Relaxed structures from a DFT study of the (10-11)[1-210] symmetric tilt grain boundary in hcp Ti

They can include metastable forms and reference structures, such as a clean host or a free molecule. Learned potentials proposed many of the starting structures, and made any amorphous part.

One form of the boundary (Ti24), relaxed in r2SCAN:
{"group": "Cmcm", "cell": {"a": 2.936, "b": 10.579, "c": 26.941}, "sites": [["Ti", "4c", 0, 0.2197, 0.75], ["Ti", "4c", 0, 0.4849, 0.75], ["Ti", "8f", 0, 0.0166, 0.0769], ["Ti", "8f", 0, 0.1363, 0.1719], ["Ti", "8f", 0, 0.2497, 0.5893], ["Ti", "8f", 0, 0.3664, 0.0063], ["Ti", "8f", 0, 0.3992, 0.1601]]}

One form of the boundary (Ti24), relaxed in r2SCAN:
{"group": "Cmcm", "cell": {"a": 2.936, "b": 10.579, "c": 27.009}, "sites": [["Ti", "4c", 0, 0.0077, 0.25], ["Ti", "4c", 0, 0.2458, 0.75], ["Ti", "8f", 0, 0.0134, 0.0775], ["Ti", "8f", 0, 0.133, 0.1672], ["Ti", "8f", 0, 0.2481, 0.5881], ["Ti", "8f", 0, 0.3684, 0.0054], ["Ti", "8f", 0, 0.3918, 0.166]]}

The boundary's supercell (Ti120), relaxed in r2SCAN:
120
Lattice="7.3393 -5.2894 0 7.3393 5.2894 0 0 0 26.9414" pbc="T T T"
Ti 2.937 -0.176 0.99
Ti 5.874 -0.172 0.99
Ti 8.809 -0.175 0.989
Ti 11.744 -0.174 0.99
Ti 7.342 5.117 0.99
Ti 4.407 -2.644 1.325
Ti 7.34 -2.644 1.327
Ti 10.277 -2.646 1.325
Ti 5.874 2.646 1.326
Ti 8.807 2.644 1.325
Ti 5.872 -4.215 3.232
Ti 8.808 -4.214 3.233
Ti 4.405 1.075 3.232
Ti 7.34 1.074 3.233
Ti 10.277 1.076 3.232
Ti 2.936 -1.432 3.55
Ti 5.87 -1.434 3.548
Ti 8.808 -1.433 3.548
Ti 11.742 -1.433 3.548
Ti 7.34 3.856 3.548
Ti 4.403 -2.951 5.656
Ti 7.339 -2.951 5.654
Ti 10.274 -2.951 5.654
Ti 1.467 -0.147 5.654
Ti 4.404 -0.145 5.654
Ti 7.338 -0.146 5.655
Ti 10.275 -0.146 5.654
Ti 13.21 -0.145 5.654
Ti 5.871 2.339 5.655
Ti 8.806 2.337 5.653
Ti 2.933 -1.433 7.759
Ti 5.871 -1.434 7.761
Ti 8.805 -1.432 7.76
Ti 11.741 -1.435 7.76
Ti 7.339 3.857 7.76
Ti 5.869 -4.216 8.076
Ti 8.806 -4.213 8.075
Ti 4.402 1.073 8.077
Ti 7.337 1.076 8.076
Ti 10.274 1.075 8.077
Ti 4.402 -2.643 9.982
Ti 7.336 -2.646 9.983
Ti 10.274 -2.644 9.983
Ti 5.868 2.645 9.982
Ti 8.805 2.642 9.984
Ti 2.932 -0.175 10.318
Ti 5.871 -0.174 10.318
Ti 8.804 -0.177 10.319
Ti 11.741 -0.173 10.317
Ti 7.338 5.114 10.319
Ti 5.87 -3.876 12.221
Ti 8.805 -3.873 12.22
Ti 4.401 1.412 12.221
Ti 7.339 1.416 12.221
Ti 10.272 1.415 12.22
Ti 4.402 -1.418 12.559
Ti 7.336 -1.415 12.557
Ti 10.275 -1.416 12.559
Ti 5.868 3.873 12.559
Ti 8.806 3.876 12.557
Ti 7.337 -5.117 14.46
Ti 2.935 0.174 14.461
Ti 5.869 0.175 14.46
Ti 8.805 0.172 14.461
Ti 11.741 0.176 14.461
Ti 5.871 -2.644 14.796
Ti 8.805 -2.646 14.797
Ti 4.402 2.646 14.795
Ti 7.339 2.644 14.797
Ti 10.272 2.644 14.796
Ti 4.401 -1.076 16.702
Ti 7.339 -1.074 16.704
Ti 10.273 -1.075 16.702
Ti 5.871 4.214 16.703
Ti 8.806 4.215 16.702
Ti 7.339 -3.856 17.018
Ti 2.936 1.433 17.019
Ti 5.871 1.433 17.019
Ti 8.808 1.434 17.018
Ti 11.742 1.432 17.02
Ti 5.872 -2.337 19.124
Ti 8.807 -2.339 19.125
Ti 1.468 0.145 19.125
Ti 4.404 0.146 19.125
Ti 7.341 0.146 19.125
Ti 10.275 0.145 19.124
Ti 13.212 0.147 19.125
Ti 4.405 2.951 19.125
Ti 7.34 2.951 19.125
Ti 10.276 2.951 19.127
Ti 7.339 -3.857 21.231
Ti 2.937 1.435 21.231
Ti 5.873 1.432 21.231
Ti 8.807 1.434 21.232
Ti 11.746 1.433 21.23
Ti 4.405 -1.075 21.547
Ti 7.342 -1.076 21.547
Ti 10.277 -1.073 21.548
Ti 5.873 4.213 21.546
Ti 8.809 4.216 21.546
Ti 5.873 -2.642 23.454
Ti 8.81 -2.645 23.453
Ti 4.405 2.644 23.454
Ti 7.343 2.646 23.453
Ti 10.276 2.643 23.453
Ti 7.34 -5.114 23.79
Ti 2.938 0.173 23.788
Ti 5.874 0.177 23.79
Ti 8.808 0.174 23.788
Ti 11.746 0.175 23.788
Ti 4.407 -1.415 25.691
Ti 7.34 -1.416 25.691
Ti 10.277 -1.412 25.691
Ti 5.874 3.873 25.691
Ti 8.808 3.876 25.692
Ti 5.873 -3.876 26.028
Ti 8.81 -3.873 26.029
Ti 4.404 1.416 26.029
Ti 7.342 1.415 26.028
Ti 10.276 1.418 26.03

The cleaved cell (Ti24, net moment 4.6 μB), relaxed in r2SCAN:
24
Lattice="2.9357 0 0 -1.4679 5.2894 0 0 0 39.9414" pbc="T T F"
Ti -0.003 5.008 7.58
Ti -0.003 2.249 7.974
Ti 1.465 3.911 9.703
Ti 1.465 1.07 10.034
Ti -0.003 2.652 11.939
Ti 1.465 5.105 12.308
Ti 1.465 1.444 14.18
Ti -0.003 3.892 14.531
Ti -0.003 0.205 16.425
Ti 1.465 2.674 16.759
Ti -0.003 4.248 18.665
Ti -0.003 1.468 18.985
Ti 1.465 0.181 21.085
Ti 1.465 2.983 21.093
Ti -0.003 1.463 23.191
Ti -0.003 4.243 23.507
Ti 1.465 2.668 25.413
Ti -0.003 0.201 25.75
Ti -0.003 3.882 27.639
Ti 1.465 1.422 27.996
Ti 1.465 5.134 29.908
Ti -0.003 2.684 30.239
Ti 1.465 1.023 31.971
Ti 1.465 3.782 32.361

The cleaved cell (Ti24, net moment 4.7 μB), relaxed in r2SCAN:
24
Lattice="2.9357 0 0 -1.4679 5.2894 0 0 0 39.9414" pbc="T T F"
Ti 1.461 1.26 7.576
Ti 1.469 3.925 7.856
Ti -0.004 2.385 9.801
Ti 0.001 5.152 9.825
Ti 1.466 3.819 11.952
Ti 1.464 1.043 12.293
Ti -0.003 2.635 14.185
Ti 1.465 5.099 14.518
Ti 1.465 1.406 16.422
Ti -0.003 3.866 16.758
Ti -0.003 0.172 18.658
Ti 1.465 2.644 18.996
Ti -0.002 4.215 20.903
Ti -0.003 1.437 21.219
Ti 1.465 0.155 23.327
Ti 1.465 2.958 23.316
Ti -0.003 1.44 25.431
Ti -0.004 4.222 25.748
Ti 1.464 2.641 27.65
Ti -0.004 0.161 27.987
Ti -0.004 3.899 29.926
Ti 1.464 1.438 30.238
Ti 1.464 5.078 31.985
Ti -0.003 2.541 32.365
